Relaxed structures: NaYOsH6

Hydrostatic pressure was applied to NaYOsH6. The atoms and the lattice relaxed at each pressure.

NaYOsH6 (F-43m), at 4 GPa, relaxed in r2SCAN (our DFT code):
{"group": "F-43m", "cell": {"a": 6.914}, "sites": [["H", "24g", 0.0037, 0.25, 0.25], ["Na", "4a", 0, 0, 0], ["Os", "4c", 0.25, 0.25, 0.25], ["Y", "4b", 0, 0, 0.5]]}

NaYOsH6 (F-43m), at 4 GPa, relaxed in PBEsol (VASP):
{"group": "F-43m", "cell": {"a": 6.861}, "sites": [["H", "24g", 0.0004, 0.25, 0.25], ["Na", "4a", 0, 0, 0], ["Os", "4c", 0.25, 0.25, 0.25], ["Y", "4b", 0, 0, 0.5]]}

NaYOsH6 (F-43m), at 8 GPa, relaxed in r2SCAN (our DFT code):
{"group": "F-43m", "cell": {"a": 6.819}, "sites": [["H", "24g", 0.0008, 0.25, 0.25], ["Na", "4a", 0, 0, 0], ["Os", "4c", 0.25, 0.25, 0.25], ["Y", "4b", 0, 0, 0.5]]}

NaYOsH6 (F-43m), at 12 GPa, relaxed in r2SCAN (our DFT code):
{"group": "F-43m", "cell": {"a": 6.737}, "sites": [["H", "24g", 0.0017, 0.25, 0.75], ["Na", "4a", 0, 0, 0], ["Os", "4c", 0.25, 0.25, 0.25], ["Y", "4b", 0, 0, 0.5]]}

NaYOsH6 (F-43m), at 12 GPa, relaxed in PBEsol (VASP):
{"group": "F-43m", "cell": {"a": 6.687}, "sites": [["H", "24g", 0.0053, 0.25, 0.75], ["Na", "4a", 0, 0, 0], ["Os", "4c", 0.25, 0.25, 0.25], ["Y", "4b", 0, 0, 0.5]]}
